Relaxed structures from a DFT study of the asymmetric 80° grain boundary (1 0 1)/(1 -1 0) in MnP-type NiSi

They can include metastable forms and reference structures, such as a clean host or a free molecule. Learned potentials proposed many of the starting structures, and made any amorphous part.

A form of the boundary (138 Ni and 138 Si atoms), relaxed in r2SCAN:
276
Lattice="8.2657 0 -0.0067 2.9212 12.2901 -0.0102 0.4702 2.9043 32.6912" pbc="T T T"
Si 9.598 8.848 0.331
Si 4.013 2.688 0.382
Si 2.674 5.774 0.363
Si 8.268 11.91 0.359
Si 8.187 0.878 1.008
Si 6.855 3.935 0.999
Si 5.507 7.023 0.986
Si 4.172 10.107 0.963
Ni 4.728 4.839 1.134
Ni 3.39 7.929 1.12
Ni 10.324 10.996 1.127
Ni 1.985 1.79 1.217
Ni 6.071 1.769 1.17
Ni 8.918 4.864 1.206
Ni 7.572 7.944 1.175
Ni 6.24 11.02 1.182
Ni 6.777 5.726 2.534
Ni 5.423 8.849 2.526
Ni 8.103 2.681 2.612
Ni 2.681 5.768 2.626
Ni 9.618 8.855 2.58
Ni 4.114 11.895 2.563
Ni 8.302 11.92 2.619
Ni 4.015 2.695 2.653
Si 7.507 9.749 2.741
Si 3.26 0.517 2.792
Si 1.901 3.594 2.802
Si 8.834 6.677 2.759
Si 6.077 1.795 3.447
Si 4.746 4.831 3.389
Si 3.393 7.934 3.38
Si 10.35 10.996 3.404
Si 5.816 7.16 4.017
Si 4.488 10.234 4.119
Si 0.28 1.009 4.158
Si 7.147 4.126 4.172
Si 8.692 8.434 4.715
Si 3.064 2.291 4.813
Si 1.713 5.334 4.769
Ni 7.885 6.274 4.842
Ni 6.564 9.323 4.832
Si 7.394 11.478 4.753
Ni 3.78 6.249 4.92
Ni 5.27 12.378 4.899
Ni 0.946 3.182 4.951
Ni 5.132 3.225 5.03
Ni 2.486 9.332 4.962
Ni 9.453 12.437 4.974
Ni 5.811 7.145 6.211
Ni 9.873 7.117 6.231
Ni 4.384 0.972 6.297
Ni 8.601 10.186 6.267
Ni 0.275 0.958 6.421
Ni 2.941 4.055 6.39
Ni 7.063 4.255 6.421
Ni 4.563 10.196 6.363
Si 6.493 1.991 6.526
Si 3.696 7.957 6.506
Si 4.935 5.084 6.582
Si 10.66 11.079 6.595
Si 6.662 9.064 7.065
Si 0.729 3.196 7.216
Si 7.809 6.554 7.164
Si 5.287 12.305 7.174
Si 3.451 2.329 7.873
Si 7.799 11.614 7.855
Si 1.803 6.236 8.325
Si 3.576 9.471 8.345
Ni 5.533 1.529 8.5
Ni 5.96 5.922 8.513
Ni 1.406 1.492 8.621
Ni 8.157 4.84 8.63
Ni 5.662 10.422 8.653
Ni 9.724 10.44 8.695
Si 10.521 12.841 8.714
Ni 2.146 3.941 8.882
Si 4.029 5.073 9.094
Si 6.261 3.686 9.155
Si 7.704 9.177 9.163
Si 10.019 8.272 9.585
Si 5.463 12.291 9.81
Ni 3.788 7.167 9.943
Ni 4.25 2.935 10.043
Ni 8.059 7.022 9.966
Ni 8.28 2.861 10.129
Ni 3.5 11.149 10.081
Ni 7.58 11.244 10.124
Si 4.809 9.196 10.524
Si 9.233 4.996 10.613
Si 5.603 1.03 10.665
Si 2.14 2.471 10.79
Si 5.918 6.847 10.758
Si 9.701 10.955 10.997
Ni 3.112 4.799 11.326
Ni 7.133 4.857 11.331
Ni 6.908 8.92 11.407
Ni 2.724 8.986 11.547
Ni 10.644 13.038 11.48
Ni 6.484 13.091 11.623
Si 5.187 3.722 11.93
Si 8.969 7.85 11.918
Si 4.393 11.932 12.038
Si 3.161 6.863 12.244
Si 7.653 2.842 12.339
Si 6.881 10.965 12.376
Ni 5.206 5.816 12.774
Ni 9.393 5.757 12.783
Ni 4.863 9.841 12.841
Ni 1.461 1.738 12.896
Ni 5.665 1.678 12.902
Ni 8.938 9.9 12.908
Si 2.418 3.829 13.304
Si 6.143 7.889 13.313
Si 9.87 12.017 13.37
Si 7.31 5.571 13.665
Si 3.586 1.532 13.806
Si 2.794 9.7 13.782
Ni 4.535 3.627 14.224
Ni 4.069 7.744 14.221
Ni 8.255 7.692 14.202
Ni 8.62 3.675 14.267
Ni 3.716 11.798 14.271
Ni 7.802 11.839 14.294
Si 2.065 6.62 14.714
Si 6.617 2.554 14.757
Si 5.784 10.713 14.762
Si 4.516 5.69 15.113
Si 0.765 1.587 15.155
Si 8.211 9.746 15.164
Ni 2.494 4.552 15.612
Ni 6.194 8.631 15.626
Ni 9.928 12.743 15.625
Ni 6.571 4.612 15.654
Ni 2.014 8.672 15.681
Ni 5.743 12.775 15.687
Si 3.764 2.607 16.146
Si 7.498 6.714 16.144
Si 2.933 10.779 16.171
Si 8.698 4.395 16.522
Si 4.133 8.46 16.549
Si 7.867 12.566 16.547
Ni 5.888 2.398 17.006
Ni 9.616 6.501 17.012
Ni 5.06 10.562 17.039
Ni 1.703 2.431 17.069
Ni 5.437 6.543 17.068
Ni 9.137 10.621 17.082
Si 3.42 5.427 17.53
Si 10.865 13.586 17.538
Si 7.115 9.484 17.58
Si 5.847 4.46 17.931
Si 5.013 12.619 17.937
Si 9.565 8.554 17.98
Ni 3.828 3.335 18.399
Ni 7.915 3.375 18.423
Ni 3.01 11.499 18.427
Ni 7.562 7.43 18.472
Ni 3.376 7.481 18.491
Ni 7.096 11.547 18.47
Si 8.837 5.473 18.911
Si 8.045 13.642 18.888
Si 4.321 9.603 19.028
Si 1.761 3.157 19.324
Si 5.488 7.285 19.38
Si 9.213 11.345 19.39
Ni 2.693 5.274 19.785
Ni 10.17 13.436 19.797
Ni 5.965 13.495 19.791
Ni 6.768 5.333 19.852
Ni 2.238 9.416 19.911
Ni 6.425 9.358 19.919
Si 4.749 4.209 20.317
Si 8.47 8.31 20.449
Si 3.978 12.331 20.354
Si 7.237 3.241 20.656
Si 2.662 7.324 20.776
Si 6.443 11.452 20.763
Ni 5.146 2.083 21.071
Ni 8.907 6.187 21.146
Ni 0.987 2.136 21.213
Ni 4.723 6.253 21.286
Ni 4.498 10.316 21.362
Ni 8.519 10.374 21.368
Si 1.93 4.218 21.697
Si 5.713 8.327 21.936
Si 9.491 12.703 21.903
Si 6.028 14.144 22.029
Si 2.398 10.178 22.08
Si 6.821 5.978 22.169
Ni 4.051 3.93 22.57
Ni 8.131 4.024 22.612
Ni 3.35 12.312 22.564
Ni 3.571 8.151 22.728
Ni 7.381 12.238 22.65
Ni 7.843 8.006 22.75
Si 6.168 2.883 22.884
Si 1.612 6.902 23.109
Si 3.927 5.996 23.531
Si 5.37 11.487 23.539
Si 7.601 10.101 23.599
Ni 9.485 11.232 23.811
Si 1.11 2.332 23.979
Ni 1.906 4.734 23.998
Ni 5.969 4.751 24.041
Ni 3.474 10.334 24.063
Ni 10.225 13.682 24.072
Ni 5.671 9.252 24.18
Ni 6.098 13.645 24.193
Si 8.054 5.703 24.348
Si 9.828 8.938 24.368
Si 3.832 3.559 24.838
Si 8.18 12.845 24.821
Si 6.344 2.868 25.52
Si 3.822 8.62 25.53
Si 10.902 11.978 25.478
Si 4.969 6.11 25.629
Si 0.971 4.094 26.098
Si 6.696 10.09 26.111
Si 7.935 7.217 26.187
Si 5.138 13.183 26.168
Ni 7.068 4.977 26.33
Ni 4.568 10.918 26.273
Ni 8.69 11.119 26.303
Ni 11.356 14.216 26.272
Ni 3.03 4.987 26.427
Ni 7.247 14.202 26.397
Ni 5.82 8.028 26.482
Ni 1.757 8.057 26.462
Ni 2.178 2.736 27.72
Ni 9.145 5.841 27.731
Ni 6.499 11.949 27.664
Ni 10.685 11.992 27.742
Ni 6.361 2.795 27.794
Ni 7.85 8.925 27.774
Si 4.237 3.696 27.94
Ni 5.067 5.85 27.861
Ni 3.746 8.9 27.851
Si 9.918 9.84 27.924
Si 8.567 12.882 27.881
Si 2.938 6.739 27.979
Si 4.484 11.048 28.521
Si 11.351 14.164 28.536
Si 7.143 4.94 28.575
Si 5.815 8.013 28.677
Si 5.554 13.378 29.246
Si 1.281 4.178 29.29
Si 8.237 7.239 29.314
Si 6.885 10.342 29.304
Si 2.796 8.496 29.934
Si 9.73 11.579 29.891
Si 8.37 14.657 29.902
Si 4.124 5.425 29.953
Ni 7.616 12.479 30.04
Ni 3.329 3.253 30.074
Ni 7.517 3.279 30.13
Ni 2.013 6.318 30.113
Ni 8.95 9.405 30.068
Ni 3.528 12.493 30.081
Ni 6.208 6.325 30.167
Ni 4.854 9.447 30.16
Ni 5.391 4.154 31.511
Ni 4.058 7.229 31.518
Ni 2.713 10.31 31.488
Ni 5.56 13.404 31.523
Ni 9.646 13.384 31.476
Ni 1.306 4.178 31.566
Ni 8.241 7.244 31.573
Ni 6.903 10.334 31.56
Si 7.458 5.066 31.73
Si 6.124 8.151 31.707
Si 4.776 11.238 31.694
Si 3.444 14.296 31.686
Si 3.363 3.263 32.335
Si 8.957 9.4 32.33
Si 7.617 12.485 32.311
Si 2.033 6.326 32.362

A form of the boundary (136 Ni and 136 Si atoms), relaxed in r2SCAN:
272
Lattice="8.2657 0 -0.0029 2.9212 12.2901 -0.0096 -2.6343 -5.8608 32.0335" pbc="T T T"
Ni 3.063 0.441 0.692
Ni 7.237 0.462 0.739
Ni 1.727 3.497 0.686
Ni 5.895 3.522 0.744
Ni 4.579 6.61 0.731
Ni 8.654 6.605 0.677
Ni 3.244 9.685 0.735
Ni 7.328 9.66 0.682
Si 5.118 1.356 0.907
Si 3.794 4.428 0.886
Si 2.459 7.516 0.873
Si 9.393 10.577 0.894
Si 7.962 2.605 1.524
Si 6.625 5.694 1.525
Si 5.303 8.771 1.517
Si 3.965 11.819 1.528
Si 9.049 4.943 2.201
Si 2.12 1.853 2.261
Si 7.712 8.004 2.264
Si 6.409 11.077 2.252
Si 3.623 6.192 2.825
Si 6.285 0.028 2.853
Si 4.968 3.101 2.9
Si 2.339 9.282 2.897
Ni 2.833 4.013 3
Ni 9.784 7.108 2.987
Ni 8.475 10.131 3.023
Ni 4.169 0.941 3.065
Ni 8.363 0.95 3.08
Ni 7.023 4.032 3.057
Ni 5.689 7.125 3.087
Ni 4.398 10.175 3.103
Ni 4.849 4.946 4.389
Ni 9.032 4.97 4.443
Ni 3.598 7.946 4.429
Ni 6.198 1.725 4.471
Ni 2.095 1.87 4.528
Ni 7.745 7.949 4.545
Ni 6.447 11.057 4.509
Ni 10.465 11.169 4.465
Si 1.412 -0.304 4.646
Si 8.232 2.745 4.623
Si 6.896 5.838 4.657
Si 5.657 8.873 4.728
Si 2.814 4.066 5.247
Si 1.579 7.086 5.222
Si 8.505 10.095 5.276
Si 4.139 0.94 5.374
Si 5.156 3.218 5.887
Si 2.704 9.459 5.924
Si 4.062 6.257 6.113
Si 6.668 0.236 6.288
Si 8.076 4.482 6.457
Si 5.515 10.602 6.634
Ni 0.513 -0.74 6.691
Si 1.148 1.56 6.667
Ni 7.155 2.499 6.722
Ni 1.809 5.424 6.736
Ni 4.607 -0.762 6.791
Ni 5.942 5.175 6.775
Ni 4.713 8.461 6.829
Ni 3.199 2.488 6.853
Ni 9.015 8.438 6.865
Si 6.864 7.34 6.952
Si 2.714 7.362 7.711
Si 9.11 10.513 7.952
Ni 0.82 3.311 8.18
Ni 7.079 9.35 8.235
Si 3.866 0.923 8.327
Ni 3.687 5.331 8.345
Ni 2.901 9.518 8.286
Ni 8.034 0.953 8.358
Si 4.97 3.471 8.399
Ni 7.774 5.547 8.424
Si 1.079 -0.798 8.881
Si 8.597 7.56 8.96
Si 6.016 1.039 9.224
Si 1.631 5.165 9.207
Si 5.049 9.15 9.183
Ni 2.893 3.091 9.569
Ni 6.931 3.1 9.585
Ni 3.163 -0.998 9.685
Ni 7.215 -0.965 9.811
Ni 6.509 7.346 9.822
Ni 2.482 7.224 9.923
Si 0.775 2.006 10.119
Si 4.581 6.176 10.189
Si 8.084 10.186 10.243
Si 6.91 5.194 10.539
Si 3.114 1.068 10.636
Si 2.401 9.315 10.688
Ni 4.921 4.034 10.993
Ni 0.693 4.076 11.042
Ni 1.114 -0.05 11.113
Ni 5.195 -0.012 11.173
Ni 4.469 8.208 11.209
Ni 8.659 8.17 11.186
Si 6.168 2.122 11.549
Si 2.463 -1.977 11.633
Si 1.608 6.125 11.671
Si 2.841 3.833 11.885
Si 7.319 -0.214 12.039
Si 6.585 7.985 12.048
Ni 0.009 1.895 12.438
Ni 3.758 5.984 12.448
Ni 4.579 -2.202 12.542
Ni 4.107 1.936 12.522
Ni 7.82 6.022 12.536
Ni 0.414 -2.136 12.594
Si 5.809 4.879 12.947
Si 2.072 0.804 13.017
Si 9.587 9.027 13.069
Si 4.552 -0.125 13.443
Si 8.265 3.938 13.365
Si 3.719 8.034 13.43
Ni 2.54 -1.26 13.91
Ni 6.242 2.816 13.87
Ni 2.069 2.869 13.907
Ni 1.7 6.909 13.904
Ni 5.782 6.944 13.928
Ni 6.617 -1.21 13.983
Si 7.551 0.913 14.42
Si 2.994 4.966 14.365
Si 6.72 9.061 14.429
Si 0.481 -1.416 14.832
Si 4.179 2.64 14.807
Si 7.899 6.738 14.805
Ni 1.405 0.685 15.312
Ni 5.108 4.747 15.259
Ni 0.928 4.792 15.304
Ni 4.663 8.903 15.34
Ni 8.843 8.857 15.307
Ni 5.49 0.728 15.37
Si 3.469 -0.396 15.829
Si 7.172 3.664 15.802
Si 2.649 7.772 15.803
Si 5.892 -1.365 16.225
Si 1.369 2.743 16.226
Si 5.072 6.803 16.199
Ni 3.878 -2.496 16.689
Ni -0.301 -2.45 16.722
Ni 7.614 1.615 16.724
Ni 3.052 5.679 16.659
Ni 7.136 5.722 16.716
Ni 3.433 1.66 16.769
Si 0.642 -0.331 17.223
Si 4.362 3.767 17.222
Si 8.06 7.823 17.196
Si 1.821 -2.654 17.6
Si 0.99 5.494 17.608
Si 5.548 1.441 17.664
Ni 1.924 7.617 18.046
Ni 2.759 -0.537 18.1
Ni 6.841 -0.502 18.125
Ni 6.472 3.538 18.121
Ni 6.002 7.667 18.118
Ni 2.299 3.591 18.158
Si 4.822 -1.627 18.599
Si 3.989 6.532 18.586
Si 0.277 2.469 18.663
Si -1.046 -2.62 18.959
Si 6.469 5.603 19.012
Si 2.733 1.528 19.081
Ni 8.127 8.543 19.435
Ni 0.721 0.385 19.493
Ni 4.434 4.471 19.507
Ni 3.962 8.609 19.486
Ni 4.783 0.422 19.58
Ni 8.532 4.512 19.59
Si 1.957 -1.578 19.98
Si 1.222 6.621 19.99
Si 5.7 2.574 20.143
Si 6.933 0.282 20.357
Si 6.078 8.384 20.395
Si 2.374 4.285 20.479
Ni -0.118 -1.763 20.843
Ni 4.073 -1.801 20.819
Ni 3.347 6.419 20.856
Ni 7.428 6.457 20.915
Ni 7.848 2.331 20.986
Ni 3.62 2.372 21.035
Si 6.14 -2.908 21.34
Si 5.427 5.339 21.392
Si 1.632 1.213 21.489
Si 0.457 -3.779 21.785
Si 3.961 0.231 21.839
Si 7.767 4.401 21.91
Ni 6.06 -0.817 22.105
Ni 2.033 -0.94 22.206
Ni 1.327 7.372 22.217
Ni 5.379 7.405 22.344
Ni 1.61 3.307 22.444
Ni 5.648 3.315 22.459
Si 3.493 -2.743 22.846
Si 6.91 1.242 22.822
Si 2.525 5.368 22.804
Si -0.055 -1.153 23.069
Si 7.462 7.205 23.148
Ni 0.767 0.86 23.605
Si 3.571 2.936 23.63
Ni 5.64 -3.111 23.742
Ni 4.854 1.076 23.683
Ni 0.507 5.454 23.67
Si 4.676 5.484 23.701
Ni 1.462 -2.943 23.793
Ni 7.721 3.096 23.849
Si -0.568 -4.106 24.076
Si 5.828 -0.955 24.318
Si 1.677 -0.933 25.076
Ni 3.828 -2.054 25.199
Ni -0.474 -2.031 25.163
Ni 5.342 3.919 25.175
Ni 3.934 7.169 25.238
Ni 6.732 0.983 25.292
Ni 2.6 1.232 25.253
Ni 1.386 3.908 25.306
Ni 8.028 7.147 25.338
Si 3.026 -4.195 25.394
Si 7.393 4.847 25.362
Si 0.465 1.925 25.572
Si 1.874 6.171 25.741
Si 4.48 0.15 25.915
Si 5.837 -3.052 26.104
Si 3.385 3.189 26.142
Si 4.403 5.467 26.654
Si 0.036 -3.688 26.752
Si 6.962 -0.679 26.806
Si 5.728 2.341 26.781
Si 2.884 -2.466 27.3
Si 1.646 0.569 27.371
Si 0.309 3.662 27.405
Si 7.129 6.711 27.383
Ni 2.095 -4.65 27.519
Ni 0.797 -1.542 27.483
Ni 6.446 4.536 27.501
Ni -1.924 -4.762 27.564
Ni 4.943 -1.539 27.599
Ni -0.491 1.437 27.585
Ni 3.692 1.461 27.64
Ni 2.343 4.682 27.558
Ni 4.144 -3.768 28.925
Ni 2.853 -0.718 28.942
Ni 0.178 5.457 28.949
Ni 0.067 -3.724 29.005
Ni -1.242 -0.701 29.042
Ni 1.518 2.375 28.971
Ni 5.708 2.394 29.028
Ni 4.372 5.466 28.963
Si 6.202 -2.875 29.131
Si 3.573 3.306 29.128
Si 4.918 0.215 29.204
Si 2.257 6.379 29.175
Si 2.132 -4.67 29.777
Si 0.829 -1.597 29.765
Si -0.508 1.464 29.827
Si 6.422 4.554 29.768
Si 4.577 -5.412 30.5
Si 3.238 -2.364 30.511
Si 1.916 0.713 30.503
Si 0.579 3.802 30.505
Si -0.852 -4.17 31.134
Si 4.747 1.979 31.142
Si 3.423 5.051 31.122
Si 6.082 -1.109 31.156
Ni 1.213 -3.253 31.346
Ni 5.297 -3.278 31.293
Ni 3.962 -0.203 31.297
Ni 2.646 2.885 31.284
Ni 6.814 2.91 31.343
Ni 1.304 5.945 31.289
Ni 5.478 5.966 31.337
Ni -0.113 -0.198 31.351

A form of the boundary (128 Ni and 128 Si atoms), relaxed in r2SCAN:
256
Lattice="8.2657 0 -0.0084 2.9212 12.2901 -0.0042 4.0824 1.3602 30.1633" pbc="T T T"
Ni 2.436 1.938 0.664
Ni 6.615 1.968 0.722
Ni 9.355 5.022 0.66
Ni 5.284 5.054 0.709
Ni 3.863 8.178 0.745
Ni 7.931 8.172 0.723
Ni 6.622 11.213 0.699
Si 3.166 5.966 0.816
Ni 10.812 11.233 0.762
Si 4.505 2.872 0.868
Si 10.005 9.066 0.915
Si 8.688 12.117 0.933
Si 8.663 1.062 1.508
Si 7.335 4.103 1.518
Si 4.591 10.328 1.544
Si 5.914 7.248 1.557
Si 1.503 3.353 2.211
Si 8.404 6.48 2.194
Si 2.767 0.313 2.273
Si 7.006 9.595 2.311
Si 4.336 4.614 2.808
Si 5.705 1.542 2.872
Ni 2.205 5.531 2.896
Si 2.915 7.783 2.877
Si 9.845 10.821 2.883
Ni 3.575 2.436 2.991
Ni 6.399 5.552 3.038
Ni 7.756 2.438 3.087
Ni 4.982 8.711 3.109
Ni 9.075 8.652 3.055
Ni 3.648 11.74 3.146
Ni 7.752 11.73 3.069
Ni 4.226 6.458 4.269
Ni 5.603 3.335 4.377
Ni 8.392 6.43 4.434
Ni 2.768 0.354 4.494
Ni 1.519 3.299 4.465
Ni 11.022 9.645 4.538
Ni 6.895 0.242 4.552
Si 7.671 4.254 4.626
Si 6.33 7.432 4.558
Ni 7.019 9.646 4.573
Si 4.854 10.487 4.745
Si 8.937 1.17 4.846
Si 2.225 5.471 5.099
Si 3.572 2.415 5.27
Si 9.029 8.56 5.326
Si 7.754 11.834 5.377
Si 4.638 4.802 5.791
Si 3.19 7.789 5.837
Si 5.909 1.775 6.058
Si 10.329 10.998 6.417
Ni 5.3 6.994 6.483
Si 8.846 3.023 6.625
Si 7.38 5.958 6.632
Ni 5.963 11.196 6.603
Ni 6.705 3.822 6.702
Ni 2.615 3.938 6.729
Ni 9.505 6.729 6.664
Ni 3.961 9.729 6.819
Ni 8.247 10.046 6.812
Ni 7.867 1.006 7.01
Si 6.212 9.017 6.983
Ni 4.001 1.077 7.162
Si 4.181 11.985 7.718
Si 8.787 12.176 7.945
Ni 4.683 5.071 7.978
Ni 3.288 7.373 8.069
Si 9.159 8.264 8.193
Si 3.904 3.004 8.356
Si 10.19 5.383 8.374
Ni 1.807 2.021 8.517
Ni 6.02 2.084 8.561
Si 5.809 6.991 8.59
Ni 8.055 6.318 8.916
Ni 5.261 10.291 8.894
Si 6.862 4.31 8.99
Si 11.375 9.393 8.999
Ni 9.359 10.303 9.01
Si 6.21 12.423 9.189
Si 8.074 1.965 9.565
Si 3.788 6.026 9.848
Si 7.309 10.11 9.787
Ni 9.042 4.105 10.037
Ni 4.912 4.012 10.201
Ni 4.634 8.141 10.234
Ni 8.301 12.229 10.213
Ni 12.408 12.366 10.172
Ni 8.674 8.264 10.426
Si 2.761 2.92 10.584
Si 10.453 11.209 10.684
Si 6.745 7.154 10.771
Si 5.359 2 11.036
Si 9.097 6.12 11.062
Si 4.563 10.274 11.115
Ni 3.342 0.885 11.52
Ni 7.052 5.003 11.517
Ni 7.43 0.967 11.583
Ni 2.837 5.005 11.621
Ni 10.855 9.12 11.62
Ni 6.606 9.171 11.749
Si 8.344 3.081 11.993
Si 3.805 7.156 12.11
Si 7.548 11.275 12.151
Si 4.999 4.807 12.42
Si 9.549 0.729 12.452
Si 8.77 8.986 12.574
Ni 10.459 2.83 12.917
Ni 6.289 2.877 12.965
Ni 5.93 6.928 12.993
Ni 10.001 7.001 12.978
Ni 5.483 11.1 13.049
Ni 9.687 11.065 12.973
Si 7.991 5.858 13.445
Si 4.257 1.745 13.452
Si 11.732 9.972 13.527
Si 6.693 0.822 13.872
Si 10.412 4.9 13.87
Si 5.898 9.005 13.958
Ni 8.402 3.77 14.298
Ni 4.22 3.816 14.353
Ni 3.876 7.882 14.376
Ni 7.973 7.918 14.442
Ni 7.601 11.98 14.4
Ni 11.688 12.033 14.411
Si 9.707 1.842 14.85
Si 5.145 5.919 14.883
Si 8.901 10.055 14.927
Si 6.338 3.592 15.241
Si 10.094 7.728 15.284
Si 5.532 11.806 15.317
Ni 7.265 5.729 15.726
Ni 3.551 1.614 15.756
Ni 7.638 1.667 15.767
Ni 11.362 5.765 15.792
Ni 11.018 9.831 15.814
Ni 6.837 9.877 15.869
Si 9.341 4.642 16.21
Si 4.826 8.747 16.298
Si 8.545 12.825 16.295
Si 3.506 3.675 16.64
Si 7.247 7.789 16.723
Si 10.981 11.903 16.715
Ni 9.756 2.548 17.119
Ni 5.551 2.582 17.195
Ni 5.237 6.646 17.19
Ni 9.308 6.719 17.175
Ni 8.95 10.77 17.202
Ni 4.78 10.817 17.251
Si 6.469 4.661 17.594
Si 10.239 8.84 17.747
Si 5.689 12.918 17.716
Si 7.691 2.372 18.016
Si 11.433 6.491 18.057
Si 6.894 10.566 18.175
Ni 8.632 4.477 18.418
Ni 4.384 4.527 18.547
Ni 12.402 8.642 18.546
Ni 7.809 12.68 18.585
Ni 11.897 12.762 18.647
Ni 8.187 8.645 18.651
Si 10.675 3.373 19.053
Si 6.142 7.527 19.106
Si 9.879 11.647 19.131
Si 8.494 6.494 19.397
Si 4.785 2.438 19.483
Si 12.477 10.727 19.583
Ni 6.564 5.383 19.741
Ni 10.605 5.506 19.933
Ni 2.831 1.281 19.996
Ni 6.937 1.419 19.955
Ni 10.327 9.636 19.966
Ni 6.197 9.542 20.131
Si 11.451 7.621 20.32
Si 7.93 3.537 20.38
Si 7.164 11.682 20.603
Si 9.029 1.225 20.979
Ni 5.879 3.344 21.158
Si 3.864 4.254 21.168
Si 8.377 9.337 21.178
Ni 9.978 3.356 21.274
Ni 7.183 7.33 21.252
Si 9.43 6.656 21.578
Ni 9.219 11.563 21.606
Ni 13.432 11.626 21.65
Si 5.049 8.264 21.794
Si 11.334 10.643 21.811
Si 6.079 5.383 21.974
Ni 11.95 6.275 22.098
Si 6.451 1.471 22.223
Ni 10.556 8.576 22.19
Si 11.057 1.662 22.45
Ni 11.237 12.57 23.006
Si 9.026 4.63 23.185
Ni 7.372 12.641 23.157
Ni 11.278 3.919 23.349
Ni 6.992 3.601 23.356
Ni 12.624 9.709 23.439
Ni 5.733 6.918 23.503
Si 7.858 7.69 23.536
Ni 8.533 9.825 23.466
Si 6.393 10.624 23.542
Ni 9.276 2.451 23.565
Ni 9.939 6.653 23.685
Si 4.909 2.65 23.75
Si 9.329 11.872 24.11
Si 12.048 5.859 24.331
Si 10.601 8.845 24.376
Si 7.485 1.813 24.791
Si 6.209 5.087 24.841
Si 11.667 11.232 24.898
Si 13.014 8.177 25.069
Si 6.301 12.478 25.321
Si 10.385 3.16 25.422
Si 7.567 9.394 25.541
Ni 4.216 4.002 25.629
Ni 8.219 4.002 25.595
Si 8.908 6.215 25.61
Ni 8.344 13.405 25.615
Ni 6.847 7.218 25.733
Ni 13.719 10.348 25.703
Ni 12.47 13.293 25.673
Ni 9.635 10.313 25.79
Ni 11.013 7.189 25.899
Ni 11.591 1.907 27.022
Ni 7.486 1.917 27.099
Ni 10.257 4.936 27.058
Ni 6.163 4.995 27.112
Ni 8.84 8.095 27.13
Ni 7.483 11.209 27.08
Ni 11.664 11.212 27.176
Si 5.393 2.827 27.285
Si 12.324 5.864 27.29
Ni 13.033 8.116 27.272
Si 9.533 12.105 27.295
Si 10.903 9.033 27.36
Si 8.232 4.052 27.857
Si 12.472 13.334 27.895
Si 6.835 7.168 27.973
Si 13.735 10.294 27.956
Si 10.648 3.32 28.624
Si 9.325 6.399 28.61
Si 7.903 9.544 28.649
Si 6.575 12.585 28.66
Si 6.551 1.53 29.234
Si 5.233 4.582 29.253
Si 10.734 10.775 29.3
Ni 4.427 2.414 29.406
Ni 7.307 5.475 29.445
Ni 11.376 5.469 29.423
Si 12.073 7.682 29.352
Ni 8.623 11.68 29.446
Ni 8.616 2.434 29.469
Ni 5.884 8.625 29.507
Ni 9.955 8.593 29.459
Ni 12.803 11.709 29.504
